Relaxed point defects in LaPt3Zn2 (P6/mmm)

Each is one defect in a periodic cell, named by the atoms that it adds and removes. Nearby atoms may have rearranged, and its site needn't be the most stable one. Unless it was free, the lattice is the bulk crystal's, which may come from another functional.

One Pt vacancy (La9Pt26Zn18), relaxed in r2SCAN:
53
Lattice="-8.3706 -4.8327 0 8.3706 -4.8327 0 0 0 11.9887" pbc="T T T"
Zn -2.799 -8.042 0
Zn 0.009 -6.456 0
Zn 0.009 -3.21 0
Zn -2.799 -1.623 0
Zn -5.58 -6.379 0.079
Zn -5.58 -3.286 0.079
Pt -1.395 -7.249 1.998
Pt 1.425 -7.2 1.998
Pt 4.156 -7.2 1.998
Pt -0.129 -4.833 1.998
Pt 5.709 -4.833 1.998
Pt 1.425 -2.465 1.998
Pt 4.156 -2.465 1.998
Pt -1.395 -2.416 1.998
Zn -5.58 -6.379 3.917
Zn -5.58 -3.286 3.917
Zn -2.799 -8.042 3.996
Zn 0.009 -6.456 3.996
La 2.79 -4.833 4.028
Zn 0.009 -3.21 3.996
Zn -2.799 -1.623 3.996
La -2.741 -4.833 4.054
La 8.321 -4.833 4.054
Pt -5.58 -4.833 5.933
Pt 1.406 -7.253 5.984
Pt 4.175 -7.253 5.984
Pt -1.395 -7.249 5.997
Pt 0.009 -4.833 5.989
Pt 5.571 -4.833 5.989
Pt -1.395 -2.416 5.997
Pt 1.406 -2.412 5.984
Pt 4.175 -2.412 5.984
Zn -5.58 -6.397 7.992
Zn 0.012 -6.446 7.992
Zn 5.568 -6.446 7.992
La -2.782 -4.833 7.992
La 2.79 -4.833 7.992
La 8.363 -4.833 7.992
Zn -5.58 -3.268 7.992
Zn 0.012 -3.22 7.992
Zn 5.568 -3.22 7.992
Pt 1.406 -7.253 10.001
Pt 4.175 -7.253 10.001
Pt -1.395 -7.249 9.988
Pt 0.009 -4.833 9.996
Pt 5.571 -4.833 9.996
Pt -1.395 -2.416 9.988
Pt 1.406 -2.412 10.001
Pt 4.175 -2.412 10.001
Pt -5.58 -4.833 10.052
La -2.741 -4.833 11.931
La 8.321 -4.833 11.931
La 2.79 -4.833 11.957
